Relaxed point defects in In2SnO5 (C2/c)

Each is one defect in a periodic cell, named by the atoms that it adds and removes. Nearby atoms may have rearranged, and its site needn't be the most stable one. Unless it was free, the lattice is the bulk crystal's, which may come from another functional.

O in place of one In atom (In19O51Sn10, charge -3), loosely relaxed in r2SCAN:
80
Lattice="-5.482 8.1305 -0.0189 8.2125 0 6.9526 8.2336 2.7102 -6.8958" pbc="T T T"
O 4.388 6.18 -5.821
In 3.662 8.087 -5.316
O 2.134 9.851 -5.182
In 6.281 5.396 -5.069
O 5.279 3.558 -4.392
O 5.189 9.035 -4.297
O 7.823 4.438 -3.772
O 2.402 7.174 -3.769
Sn 6.858 2.726 -3.415
Sn 1.348 5.391 -3.397
Sn 6.813 8.161 -3.39
O 5.877 6.34 -3.066
O 0.424 9.048 -3.135
O 11.343 3.645 -3.041
O 8.413 1.902 -2.359
O 2.87 4.533 -2.352
O 8.374 7.364 -2.362
In 7.748 5.424 -1.89
In 2.243 8.125 -1.827
In 13.248 2.789 -1.728
O 6.18 3.759 -1.67
O 0.664 6.497 -1.716
O 6.174 9.188 -1.653
In 4.616 5.39 -1.641
O 11.678 6.44 -1.619
In -0.842 8.127 -1.598
In 10.124 8.093 -1.59
In 2.163 2.617 -1.512
In 10.114 2.733 -1.547
O 4.049 1.933 -1.114
O -1.69 4.703 -0.957
O 3.942 7.3 -0.994
O 9.411 4.624 -0.918
O 9.354 9.933 -0.927
O 0.726 3.741 -0.57
O 11.936 3.602 -0.256
O 6.519 6.351 -0.283
O 1.024 9.064 -0.323
Sn 5.501 2.718 0.03
Sn 5.501 8.117 0.042
Sn -0.064 5.412 0.083
Sn 11.016 5.416 0.1
O 15.112 4.345 0.168
O 4.485 4.498 0.349
O 1.979 0.259 0.4
O 9.969 1.773 0.404
O -0.942 7.248 0.389
O 9.975 7.174 0.412
O 1.597 1.734 0.514
O 7.06 3.538 1.008
O 1.579 6.247 0.975
O 7.033 8.951 1.109
In 0.84 8.105 1.615
O 4.784 1.686 1.737
O -0.902 4.569 1.749
In 6.354 5.418 1.66
In 11.816 2.712 1.769
O 10.29 4.387 1.808
O 4.784 7.102 1.751
In 8.73 2.711 1.885
In 3.2 5.345 1.865
In -2.195 8.149 1.946
In 8.773 8.13 1.873
O 2.537 8.934 2.399
O 8.035 6.27 2.503
O 2.517 3.599 2.617
O 5.168 4.53 3.172
O -0.388 7.245 3.173
O 10.516 1.854 3.255
Sn 4.054 2.767 3.471
Sn 4.089 8.163 3.458
O 8.389 3.72 3.699
O 3.108 6.372 3.804
O 5.652 1.925 4.402
O 5.675 7.373 4.463
O 8.755 1.001 5.13
In 4.913 5.501 5.067
In 7.285 2.837 5.318
O 3.601 6.264 6.555
Sn 8.163 0.07 6.923

O in place of one In atom (In19O51Sn10, charge +2, atomic moments summing to 0.8 μB), loosely relaxed in r2SCAN:
80
Lattice="-5.482 8.1305 -0.0189 8.2125 0 6.9526 8.2336 2.7102 -6.8958" pbc="T T T"
O 7.125 4.427 -6.722
In 3.629 8.126 -5.284
In 6.119 5.431 -5.188
O 2.095 9.889 -5.162
O 5.288 3.581 -4.447
O 5.216 9.019 -4.323
O 2.366 7.219 -3.79
O 7.714 4.554 -3.723
Sn 6.843 8.112 -3.451
Sn 6.774 2.693 -3.399
Sn 1.378 5.426 -3.442
O 11.29 3.671 -3.094
O 5.92 6.25 -3.117
O 0.354 9.032 -3.143
O 8.411 7.27 -2.48
O 8.381 1.939 -2.411
O 2.919 4.595 -2.413
In 2.303 2.666 -1.898
O 11.616 6.433 -1.758
In 2.242 8.152 -1.826
In 13.202 2.657 -1.73
O 6.153 3.735 -1.665
In 7.725 5.439 -1.718
O 0.679 6.442 -1.7
O 6.179 9.143 -1.707
In 10.098 2.715 -1.575
In 4.627 5.406 -1.608
In -0.859 8.105 -1.645
In 10.057 8.096 -1.639
O 3.92 1.846 -0.957
O 3.928 7.298 -0.994
O 9.397 9.937 -0.959
O 9.406 4.604 -0.926
O 0.925 3.671 -0.523
O 11.95 3.627 -0.314
O 6.453 6.318 -0.281
O 1.01 9.036 -0.304
Sn 5.482 2.683 0.041
Sn 16.364 2.727 0.045
Sn -0.107 5.434 0.033
Sn 5.491 8.126 0.02
Sn 10.98 5.418 0.064
O 4.422 4.452 0.344
O -1.033 7.242 0.331
O 9.977 1.775 0.366
O 10.037 7.253 0.35
O 1.508 6.165 1.05
O 12.568 6.258 0.997
O 7.074 8.948 1
O 1.69 1.204 1.11
O 7.021 3.508 1.084
O 1.37 2.477 1.588
In 0.894 8.099 1.642
In 11.847 2.703 1.652
O -0.901 4.51 1.66
In 6.337 5.397 1.674
O 4.792 7.078 1.745
O 4.802 1.658 1.774
O 10.297 4.385 1.784
In 3.269 5.472 1.786
In 8.754 2.688 1.852
In -2.144 8.083 1.915
In 8.748 8.109 1.853
O 2.376 3.157 2.126
O 8.035 6.223 2.477
O 2.563 8.936 2.493
O 10.61 1.755 3.136
O 4.907 4.458 3.058
O -0.393 7.216 3.14
Sn 4.195 2.618 3.527
Sn 4.123 8.114 3.485
O 8.62 3.615 3.824
O 3.095 6.312 3.808
O 5.695 7.254 4.422
O 5.726 1.791 4.463
In 4.896 5.443 5.12
O 8.975 1.005 5.266
In 7.363 2.711 5.275
O 6.615 4.602 5.857
O 3.873 6.523 6.721

O in place of one In atom (In19O51Sn10, charge -2, atomic moments summing to 0.9 μB), loosely relaxed in r2SCAN:
80
Lattice="-5.482 8.1305 -0.0189 8.2125 0 6.9526 8.2336 2.7102 -6.8958" pbc="T T T"
O 4.392 6.173 -5.819
In 3.66 8.079 -5.318
O 2.038 9.791 -5.199
In 6.268 5.379 -5.077
O 5.272 3.536 -4.438
O 5.194 9.035 -4.321
O 7.786 4.415 -3.763
O 2.368 7.201 -3.803
Sn 6.82 2.699 -3.429
Sn 6.8 8.138 -3.421
O 11.374 3.636 -3.062
O 5.856 6.335 -3.092
O 0.373 9.035 -3.134
O 2.929 4.602 -2.46
O 8.389 1.899 -2.378
O 8.318 7.34 -2.353
In 7.72 5.395 -1.897
In 2.206 2.729 -1.792
In 13.231 2.756 -1.776
In 2.225 8.126 -1.842
O 6.103 3.716 -1.683
O 0.678 6.467 -1.73
In 10.128 7.992 -1.725
O 6.156 9.186 -1.689
In 10.104 2.741 -1.594
In 4.628 5.421 -1.619
O 11.764 6.469 -1.581
In -0.838 8.123 -1.611
O 3.889 1.863 -0.985
O 9.433 4.649 -0.968
O -1.615 4.657 -1.002
O 3.915 7.313 -0.997
O 9.367 9.862 -1.042
O 0.833 3.664 -0.571
O 11.948 3.608 -0.297
O 6.46 6.316 -0.313
O 0.982 9.053 -0.33
Sn 5.443 2.706 0.023
Sn 5.485 8.122 0.014
Sn 10.818 10.808 -0.017
Sn -0.017 5.361 0.058
Sn 11.029 5.419 0.088
O 15.162 4.325 0.167
O -0.989 7.213 0.346
O 9.961 1.782 0.367
O 4.431 4.479 0.355
O 10.039 7.222 0.353
O 1.543 0.671 1.044
O 7.028 3.521 0.993
O 1.582 6.243 0.968
O 7.036 8.934 1.048
O 1.71 2.032 1.197
In 6.328 5.41 1.643
In 0.867 8.108 1.611
O 4.771 1.684 1.746
In 11.829 2.707 1.682
O -0.883 4.541 1.719
O 4.771 7.106 1.737
In 8.72 2.707 1.834
O 10.278 4.385 1.765
In 8.765 8.119 1.835
In 3.21 5.362 1.877
In -2.139 8.097 1.908
O 8.035 6.247 2.446
O 2.54 8.947 2.458
O 2.479 3.724 2.837
O -0.376 7.213 3.132
O 10.565 1.82 3.177
O 5.172 4.524 3.17
Sn 4.074 2.762 3.484
Sn 9.565 5.416 3.502
Sn 4.12 8.154 3.47
O 8.51 3.66 3.716
O 3.146 6.38 3.835
O 5.682 1.902 4.401
O 5.712 7.342 4.432
In 4.957 5.498 5.103
O 8.915 1.001 5.236
In 7.335 2.784 5.311
O 3.801 6.434 6.661

O in place of one In atom (In19O51Sn10, charge -4, atomic moments summing to 0.9 μB), loosely relaxed in r2SCAN:
80
Lattice="-5.482 8.1305 -0.0189 8.2125 0 6.9526 8.2336 2.7102 -6.8958" pbc="T T T"
O 7.002 4.32 -6.792
O 4.434 6.144 -5.807
In 3.747 8.088 -5.216
O 1.995 9.769 -5.211
In 6.343 5.357 -5.091
O 5.754 8.66 -4.854
O 5.29 3.535 -4.401
O 7.863 4.326 -3.768
O 2.432 7.138 -3.764
O 4.241 9.735 -3.779
Sn 6.833 2.647 -3.431
Sn 7.069 8.059 -3.446
O 11.553 3.556 -3.073
O 5.995 6.304 -3.104
O 0.393 8.96 -3.146
O 2.953 4.511 -2.436
O 8.524 7.235 -2.316
O 8.138 1.998 -2.005
In 7.826 5.304 -1.889
In 10.132 2.592 -1.787
In 13.329 2.73 -1.774
In 2.251 8.084 -1.822
In 2.233 2.583 -1.731
O 6.12 3.744 -1.701
In 4.679 5.373 -1.684
O 0.714 6.393 -1.745
O 6.284 9.087 -1.748
O 11.791 6.407 -1.645
In -0.808 8.054 -1.582
In 10.225 8.07 -1.551
O 4.027 1.869 -1.099
O 3.998 7.278 -1.067
O 9.553 4.521 -1.016
O -1.574 4.606 -0.954
O 9.482 9.927 -0.958
O 0.886 3.597 -0.575
O 12.09 3.575 -0.277
O 6.572 6.285 -0.326
O 0.978 8.972 -0.329
Sn 0.047 0.027 0.02
Sn 5.522 2.671 0.002
Sn 5.573 8.073 -0.036
Sn 0.053 5.309 0.067
Sn 11.113 5.352 0.052
O 10.071 1.74 0.287
O 4.533 4.473 0.343
O 10.064 7.107 0.394
O -0.906 7.173 0.363
O 1.755 0.805 0.609
O 1.671 6.226 0.914
O 7.111 3.488 0.958
O 7.104 8.883 1.03
In 6.373 5.365 1.618
In 0.826 8.061 1.616
O 4.836 1.635 1.7
In 11.895 2.655 1.663
O 10.336 4.33 1.746
O 4.843 7.059 1.701
In 8.804 2.643 1.778
O -0.518 4.342 1.764
In -2.397 8.094 1.832
In 8.819 8.062 1.84
In 3.228 5.271 1.857
O 2.604 8.871 2.323
O 8.081 6.193 2.453
O 2.62 3.475 2.551
O 10.607 1.764 3.141
O 5.257 4.483 3.178
O -0.127 7.11 3.231
Sn 4.174 2.695 3.43
Sn 4.137 8.092 3.411
Sn 9.614 5.338 3.5
O 8.526 3.615 3.665
O 3.184 6.296 3.793
O 5.782 1.867 4.356
O 5.715 7.309 4.452
O 8.872 0.974 5.097
In 5.009 5.433 5.104
In 7.396 2.753 5.293
O 3.745 6.273 6.625

Sn in place of one O atom (In20O49Sn11, charge +2), loosely relaxed in r2SCAN:
80
Lattice="-5.482 8.1305 -0.0189 8.2125 0 6.9526 8.2336 2.7102 -6.8958" pbc="T T T"
Sn 7.455 3.026 -6.448
In 3.569 8.177 -5.27
In 5.894 5.54 -5.057
O 1.982 9.685 -5.032
O 5.501 3.462 -4.678
O 5.317 8.894 -4.42
O 7.911 4.431 -3.767
O 2.366 7.24 -3.768
Sn 1.425 5.445 -3.485
Sn 6.898 8.124 -3.404
Sn 6.824 2.669 -3.321
O 11.316 3.653 -3.093
O 5.922 6.317 -3.076
O 0.283 9.066 -3.124
O 3.066 4.642 -2.559
O 8.505 7.323 -2.476
O 8.438 1.876 -2.402
In 2.31 2.825 -1.968
In 13.165 2.8 -1.814
In 7.749 5.46 -1.834
In 2.333 8.114 -1.798
O 6.115 3.721 -1.71
O 0.827 6.412 -1.705
O 11.638 6.457 -1.736
O 6.185 9.167 -1.72
In 10.108 2.731 -1.559
In 4.671 5.451 -1.552
In -0.68 8.063 -1.612
In 10.12 8.248 -1.554
O -1.46 4.701 -1.149
O 3.82 1.798 -0.941
O 9.358 4.595 -0.932
O 3.958 7.293 -0.896
O 9.276 10.047 -0.892
O 1.012 9.043 -0.365
O 0.97 3.504 -0.329
O 11.901 3.662 -0.337
O 6.52 6.339 -0.316
Sn -3.53 8.244 -0.312
Sn 5.455 2.673 0.025
Sn 0.073 5.368 -0.002
Sn 10.93 5.464 0.008
Sn 5.546 8.143 0.023
O 14.719 4.728 0.063
O -0.867 7.143 0.338
O 9.994 1.773 0.365
O 4.499 4.474 0.351
O 9.945 7.257 0.351
O 7.053 3.492 0.992
O 1.624 6.189 1.031
O 7.096 8.98 0.985
O 12.433 6.312 1.051
In 11.858 2.733 1.611
In 6.387 5.366 1.606
In 0.931 8.099 1.608
O 4.831 1.645 1.729
In 0.823 2.741 1.695
O -0.677 4.364 1.724
O 10.285 4.414 1.745
In 8.767 2.723 1.81
O 4.902 7.092 1.792
In 3.306 5.401 1.876
In 8.687 8.077 1.9
In -2.082 8.052 1.958
O 2.579 3.464 2.379
O 8.058 0.848 2.484
O 7.974 6.239 2.594
O 10.684 1.784 3.105
O 5.101 4.505 3.11
O -0.357 7.215 3.127
Sn 4.121 2.703 3.434
Sn 4.158 8.161 3.398
O 8.693 3.626 3.796
O 3.164 6.379 3.825
O 5.728 1.873 4.301
O 5.573 7.439 4.811
In 4.957 5.333 5.077
O 9.076 1.09 5.178
In 7.355 2.778 5.203
O 3.814 6.339 6.601

Sn in place of one O atom (In20O49Sn11, charge +4), loosely relaxed in r2SCAN:
80
Lattice="-5.482 8.1305 -0.0189 8.2125 0 6.9526 8.2336 2.7102 -6.8958" pbc="T T T"
O 7.28 4.622 -6.545
In 3.56 8.131 -5.299
O 1.991 9.847 -5.197
In 5.883 5.268 -5.079
O 5.489 8.813 -4.732
O 5.152 3.496 -4.324
O 7.753 4.575 -3.802
O 2.447 7.189 -3.811
Sn 6.832 2.72 -3.453
O 5.8 6.407 -3.246
Sn 6.747 8.205 -3.206
O 0.408 9.031 -3.121
O 11.351 3.596 -3.033
O 8.5 1.945 -2.577
O 8.38 7.299 -2.475
O 2.878 4.631 -2.336
In 2.23 8.279 -1.952
In 2.237 2.557 -1.873
In 13.206 2.811 -1.775
In 4.802 5.366 -1.758
In 7.765 5.42 -1.787
O 6.196 3.728 -1.684
O 0.882 6.443 -1.741
O 11.588 6.469 -1.69
In -0.812 8.033 -1.628
O 5.919 9.091 -1.64
In 10.076 2.749 -1.516
In 10.019 8.151 -1.506
O 3.928 1.813 -1.018
O -1.635 4.697 -0.979
O 9.367 4.597 -0.885
O 3.619 7.058 -0.897
O 9.295 10.025 -0.871
Sn 2.166 5.403 -0.538
O 6.323 6.29 -0.36
O 11.918 3.603 -0.277
O 1.126 3.657 -0.331
O 0.998 9.055 -0.333
Sn 5.399 2.682 0.023
Sn 16.394 2.729 0.047
Sn 10.966 5.431 0.042
Sn 5.29 8.056 0.084
O 4.043 4.509 0.195
O 9.809 1.724 0.367
O 9.917 7.189 0.4
O -0.977 7.262 0.394
Sn -0.953 5.286 0.793
O 1.53 0.777 1.002
O 6.899 3.577 1.044
O 12.56 6.27 0.971
O 6.914 8.875 1.003
O 1.527 6.099 1.193
In 0.874 2.636 1.602
In 11.751 2.634 1.636
In 0.819 8.103 1.612
In 6.342 5.472 1.707
O 4.756 1.687 1.772
O 10.275 4.376 1.758
O 4.72 7.034 1.802
In 8.67 8.197 1.816
In 8.614 2.684 1.863
In -2.265 8.196 1.865
In 3.275 5.356 2.167
O 2.485 3.465 2.541
O 7.974 6.342 2.544
O 2.481 8.917 2.481
O 10.508 1.776 3.131
O 5.045 4.513 3.15
O -0.413 7.188 3.202
Sn 9.573 5.453 3.361
Sn 4.085 2.691 3.529
Sn 4.049 8.143 3.509
O 8.576 3.687 3.789
O 3.051 6.394 3.957
O 5.679 1.969 4.526
O 5.634 7.335 4.512
In 4.865 5.466 5.128
O 8.825 1.066 5.231
In 7.366 2.851 5.315
O 3.659 6.358 6.641

Sn in place of one O atom (In20O49Sn11, charge +6), loosely relaxed in r2SCAN:
80
Lattice="-5.482 8.1305 -0.0189 8.2125 0 6.9526 8.2336 2.7102 -6.8958" pbc="T T T"
Sn 2.815 10.797 -6.859
O 7.358 4.507 -6.531
In 6.032 5.514 -5.196
In 3.632 8.07 -5.191
O 2.153 9.814 -5.042
O 5.309 3.619 -4.61
O 5.272 8.906 -4.241
O 2.341 7.179 -3.75
Sn 6.676 2.74 -3.526
Sn 6.915 7.984 -3.359
O 11.103 3.782 -3.16
O 8.134 4.144 -3.236
O 5.926 6.219 -3.163
O 0.46 9.055 -3.064
Sn 9.714 5.391 -2.858
O 2.923 4.579 -2.601
O 8.584 7.011 -2.373
In 2.269 2.699 -2.005
O 5.925 3.598 -1.785
O 11.411 6.215 -1.844
O 0.534 6.416 -1.799
In 13.342 2.606 -1.683
In 4.517 5.478 -1.698
In 2.066 7.933 -1.742
In -0.953 8.135 -1.646
O 6.318 9.06 -1.628
In 10.375 2.573 -1.542
In 10.145 8.173 -1.446
In 7.443 4.896 -1.114
O 3.938 7.414 -1.141
O 9.464 4.514 -1.009
O 3.764 1.808 -0.913
O -1.657 4.492 -0.904
O 9.387 9.929 -0.69
O 0.996 3.736 -0.626
O 11.953 3.558 -0.327
O 0.998 9.082 -0.334
O 6.349 6.329 -0.234
Sn 5.338 2.665 0.008
Sn -0.068 5.428 -0.049
Sn 11.025 5.373 0.136
Sn 5.421 8.099 0.089
O 9.8 1.72 0.237
O 4.382 4.464 0.341
O -1.01 7.202 0.34
O 9.997 7.133 0.403
O 7.055 3.668 0.75
O 1.569 6.224 0.867
O 12.591 6.306 0.905
O 1.585 0.764 1.094
In 0.966 2.708 1.111
O 6.984 8.923 1.097
In 0.847 8.044 1.615
In 11.804 2.69 1.686
O -0.537 4.312 1.747
O 10.252 4.318 1.711
O 4.665 7.07 1.75
O 4.819 1.617 1.753
In 8.634 2.656 1.789
In 3.184 5.419 1.838
In 6.253 5.461 1.77
In -2.232 7.992 1.86
In 8.736 8.114 1.854
O 2.486 3.404 2.431
O 8.018 6.235 2.4
O 7.929 0.821 2.527
O 10.493 1.749 3.066
O 5.1 4.464 3.212
O -0.412 7.155 3.197
Sn 4.365 2.633 3.426
Sn 9.516 5.378 3.429
Sn 4.017 8.104 3.484
O 8.461 3.632 3.673
O 3.063 6.265 3.842
O 5.654 7.278 4.377
O 5.711 1.769 4.56
In 4.997 5.47 5.148
O 8.898 0.995 5.251
In 7.404 2.707 5.255
O 3.74 6.281 6.657

Sn in place of one O atom (In20O49Sn11, charge -2), loosely relaxed in r2SCAN:
80
Lattice="-5.482 8.1305 -0.0189 8.2125 0 6.9526 8.2336 2.7102 -6.8958" pbc="T T T"
O 7.164 4.376 -6.684
O 2.034 9.785 -5.152
In 5.863 5.256 -5.054
In 3.715 8.169 -5.149
O 5.192 3.434 -4.383
O 4.888 9.401 -3.884
O 2.343 7.248 -3.789
O 7.842 4.367 -3.738
Sn 6.782 2.645 -3.392
Sn 6.822 8.242 -3.325
O 11.368 3.718 -3.052
O 0.308 9.001 -3.11
O 5.892 6.274 -3.031
O 8.454 7.244 -2.518
O 2.91 4.643 -2.433
O 8.23 1.929 -2.215
In 2.304 2.66 -1.972
In 10.106 2.592 -1.789
In 7.702 5.396 -1.842
O 0.774 6.484 -1.795
In 2.233 8.128 -1.783
In 13.274 2.852 -1.737
O 6.11 3.73 -1.697
O 11.647 6.468 -1.689
In 4.627 5.428 -1.593
In -0.886 8.112 -1.569
In 10.054 8.114 -1.585
O 6.31 9.208 -1.59
O 4.005 7.373 -1.074
O 3.93 1.9 -1.017
O 9.391 4.481 -1.046
O 9.379 9.972 -0.931
O 1.166 3.457 -0.418
O 12.037 3.705 -0.27
O 6.521 6.338 -0.286
O 0.959 9.038 -0.292
Sn 0.635 5.383 -0.135
Sn 5.459 2.716 0.017
Sn 10.86 5.394 -0.009
Sn 5.514 8.113 0.044
Sn 10.964 10.798 0.032
O 10.003 1.787 0.305
O 4.469 4.511 0.343
O 9.769 7.114 0.274
O -1.084 7.335 0.409
O 1.965 6.506 0.844
O 1.512 0.854 1.003
O 7.033 3.526 1.012
Sn -1.691 4.967 0.971
O 7.06 8.911 1.06
O 12.212 6.115 1.271
In 0.705 2.697 1.636
In 11.783 2.664 1.561
In 6.37 5.409 1.639
In 0.8 8.147 1.65
O 4.756 1.761 1.748
O 10.189 4.309 1.71
In 8.716 2.666 1.8
O 4.823 7.099 1.76
In 3.315 5.388 1.92
In 8.767 8.106 1.867
In -2.301 8.193 1.894
O 2.466 3.533 2.451
O 8.017 6.236 2.525
O 2.528 8.954 2.46
O 10.595 1.741 3.083
O 5.059 4.542 3.101
O -0.288 7.363 3.234
Sn 9.63 5.404 3.392
Sn 4.087 2.755 3.465
Sn 4.089 8.119 3.454
O 8.639 3.613 3.78
O 3.091 6.348 3.839
O 5.695 1.997 4.443
O 5.652 7.321 4.484
In 4.923 5.445 5.089
O 8.918 0.984 5.186
In 7.42 2.714 5.293
O 6.731 4.662 5.687
O 3.686 6.287 6.651

Sn in place of one O atom (In20O49Sn11, charge +3, atomic moments summing to 0.8 μB), loosely relaxed in r2SCAN:
80
Lattice="-5.482 8.1305 -0.0189 8.2125 0 6.9526 8.2336 2.7102 -6.8958" pbc="T T T"
In 3.603 8.108 -5.282
In 5.936 5.543 -5.021
O 2.069 9.644 -4.983
O 5.618 3.372 -4.903
O 5.298 8.921 -4.424
O 7.907 4.421 -3.81
O 2.366 7.227 -3.771
Sn 1.431 5.433 -3.487
Sn 6.886 8.138 -3.414
Sn 6.853 2.658 -3.304
O 0.248 9.097 -3.155
O 11.317 3.647 -3.09
O 5.916 6.321 -3.078
O 3.109 4.633 -2.619
O 8.49 7.314 -2.491
O 8.422 1.857 -2.356
In 2.333 2.841 -1.953
In 13.089 2.773 -1.894
In 7.75 5.451 -1.846
In 2.319 8.089 -1.78
O 6.087 3.72 -1.748
O 0.798 6.444 -1.729
O 11.617 6.461 -1.735
O 6.155 9.16 -1.731
In 10.093 2.716 -1.554
In -0.722 8.107 -1.626
In 10.129 8.197 -1.581
In 4.662 5.46 -1.546
O -1.462 4.664 -1.127
O 9.176 9.989 -0.959
O 3.791 1.793 -0.886
O 9.363 4.584 -0.946
O 3.955 7.294 -0.88
O 0.982 9.049 -0.372
O 1.089 3.639 -0.344
O 11.95 3.661 -0.322
O 6.518 6.328 -0.325
Sn -3.69 8.22 -0.318
Sn 5.434 2.677 0.033
Sn 0.063 5.421 -0.024
Sn 10.937 5.442 0.002
Sn 5.556 8.132 0.028
O -1.043 2.14 0.31
O -0.941 7.176 0.308
O 10.018 1.776 0.384
O 4.491 4.478 0.351
O 9.97 7.243 0.37
Sn 15.396 2.862 0.558
O 7.047 3.499 0.961
O 1.616 6.238 1.008
O 12.503 6.255 1.005
O 7.126 8.967 0.976
In 11.827 2.7 1.603
In 0.783 2.843 1.648
In 6.371 5.361 1.602
In 0.931 8.121 1.6
O -0.686 4.446 1.728
O 10.295 4.405 1.733
O 4.845 1.653 1.776
In 8.752 2.739 1.798
O 4.898 7.098 1.795
In 3.281 5.406 1.861
In 8.69 8.032 1.921
In -2.105 8.075 1.933
O 2.567 3.467 2.386
O 8.037 0.884 2.503
O 7.966 6.209 2.599
O 10.709 1.773 3.133
O 5.098 4.501 3.113
O -0.377 7.225 3.089
Sn 4.139 8.171 3.391
Sn 4.112 2.717 3.456
O 8.708 3.625 3.786
O 3.148 6.386 3.811
O 5.676 1.93 4.495
O 5.515 7.464 4.859
In 4.974 5.326 5.073
O 9.024 1.122 5.17
In 7.414 2.767 5.214
O 3.787 6.286 6.587

Sn in place of one O atom (In20O49Sn11, charge +5, atomic moments summing to 0.8 μB), loosely relaxed in r2SCAN:
80
Lattice="-5.482 8.1305 -0.0189 8.2125 0 6.9526 8.2336 2.7102 -6.8958" pbc="T T T"
O 7.299 4.625 -6.525
In 3.585 8.102 -5.309
O 2.006 9.835 -5.198
In 5.863 5.24 -5.092
O 5.654 8.687 -4.864
O 5.152 3.476 -4.32
O 7.751 4.583 -3.804
O 2.472 7.187 -3.799
Sn 6.845 2.722 -3.46
O 5.8 6.412 -3.275
Sn 6.75 8.198 -3.18
O 0.422 9.034 -3.133
O 11.348 3.589 -3.032
O 8.518 1.938 -2.598
O 8.393 7.282 -2.516
O 2.878 4.632 -2.33
In 2.211 2.58 -1.875
In 2.227 8.285 -1.95
In 13.198 2.802 -1.768
In 4.806 5.372 -1.775
In 7.765 5.415 -1.78
O 6.2 3.737 -1.686
O 0.87 6.441 -1.719
O 11.586 6.464 -1.685
In -0.832 8.097 -1.68
O 5.903 9.09 -1.644
In 10.067 2.749 -1.503
In 10.017 8.136 -1.507
O 3.916 1.859 -1.024
O 9.358 4.592 -0.876
O -1.645 4.658 -0.93
O 3.604 7.056 -0.886
O 9.29 10.012 -0.867
Sn 2.19 5.417 -0.538
O 6.311 6.295 -0.371
O 11.91 3.592 -0.271
O 1.075 3.709 -0.276
O 1.014 9.091 -0.337
Sn 5.402 2.702 0.024
Sn 10.957 5.418 0.044
Sn 16.393 2.709 0.051
Sn 5.277 8.055 0.093
O 4.016 4.534 0.21
O -0.97 7.362 0.346
O 9.803 1.721 0.376
O 9.918 7.181 0.398
Sn -0.816 5.419 0.679
O 1.546 0.726 1.011
O 12.556 6.247 0.963
O 6.905 8.863 1.006
O 6.892 3.596 1.056
O 1.395 6.072 1.187
In 0.904 2.578 1.615
In 11.743 2.622 1.644
In 0.824 8.163 1.615
In 6.335 5.487 1.723
O 4.756 1.702 1.775
O 10.264 4.371 1.77
O 4.691 7.025 1.803
In 8.675 8.201 1.8
In 8.613 2.702 1.869
In -2.242 8.181 1.881
In 3.252 5.351 2.18
O 2.484 8.933 2.496
O 2.479 3.463 2.552
O 7.973 6.355 2.558
O 10.508 1.767 3.143
O 5.041 4.517 3.167
O -0.43 7.183 3.179
Sn 9.57 5.46 3.372
Sn 4.086 2.691 3.537
Sn 4.046 8.141 3.516
O 8.583 3.683 3.821
O 3.03 6.399 3.954
O 5.675 1.955 4.53
O 5.631 7.318 4.51
In 4.863 5.456 5.138
O 8.828 1.064 5.25
In 7.359 2.82 5.321
O 3.667 6.344 6.646

Sn in place of one In atom (In19O50Sn11, charge +1), loosely relaxed in r2SCAN:
80
Lattice="-5.482 8.1305 -0.0189 8.2125 0 6.9526 8.2336 2.7102 -6.8958" pbc="T T T"
O 7.317 4.548 -6.516
In 3.6 8.12 -5.291
O 2.08 9.825 -5.194
In 5.955 5.422 -5.072
O 5.312 3.528 -4.465
O 5.323 8.92 -4.491
O 7.92 4.528 -3.796
O 2.374 7.21 -3.793
Sn 6.868 2.712 -3.45
Sn 1.385 5.421 -3.464
Sn 6.861 8.132 -3.427
O 11.326 3.623 -3.098
O 5.872 6.337 -3.123
O 0.386 9.057 -3.137
O 8.435 1.9 -2.458
O 2.948 4.608 -2.449
O 8.427 7.316 -2.436
In 2.248 2.721 -1.848
In 13.181 2.715 -1.798
In 7.713 5.443 -1.8
In 2.233 8.151 -1.837
O 6.193 3.753 -1.731
O 0.693 6.446 -1.735
O 11.623 6.451 -1.717
O 6.163 9.164 -1.717
In 10.103 2.722 -1.574
In 4.629 5.442 -1.601
In -0.855 8.139 -1.642
In 10.099 8.159 -1.585
O 3.918 1.886 -0.984
O -1.55 4.581 -1
O 9.384 4.6 -0.957
O 3.914 7.323 -0.991
O 9.395 10.049 -0.961
O 1.054 3.619 -0.262
O 11.956 3.637 -0.295
O 6.463 6.34 -0.316
O 0.995 9.05 -0.332
Sn 5.487 2.706 0.013
Sn 0.01 5.431 -0.016
Sn 10.951 5.42 0.03
Sn 5.478 8.13 0.021
O 4.482 4.485 0.345
O -0.995 7.204 0.321
O 9.972 1.786 0.374
O 9.976 7.221 0.365
O 1.557 0.879 1.036
O 7.047 3.519 1.029
O 1.569 6.233 0.999
O 12.533 6.257 0.991
O 7.058 8.944 1.007
Sn 0.796 2.692 1.586
In 6.33 5.402 1.641
In 0.865 8.119 1.626
O 4.78 1.676 1.75
In 11.821 2.689 1.657
O -0.621 4.333 1.732
O 4.79 7.087 1.745
O 10.283 4.386 1.768
In 3.244 5.394 1.846
In -2.217 8.11 1.827
In 8.737 2.695 1.874
In 8.729 8.109 1.87
O 2.45 3.47 2.423
O 8.018 6.224 2.491
O 2.533 8.953 2.497
O 5.043 4.481 3.122
O -0.377 7.202 3.123
O 10.592 1.773 3.162
Sn 4.081 2.69 3.474
Sn 4.109 8.117 3.473
O 8.618 3.625 3.85
O 3.098 6.334 3.802
O 5.653 1.894 4.494
O 5.672 7.292 4.477
In 4.961 5.41 5.102
O 8.906 1.036 5.238
In 7.353 2.702 5.297
O 3.748 6.361 6.609
Sn 2.737 8.124 6.925
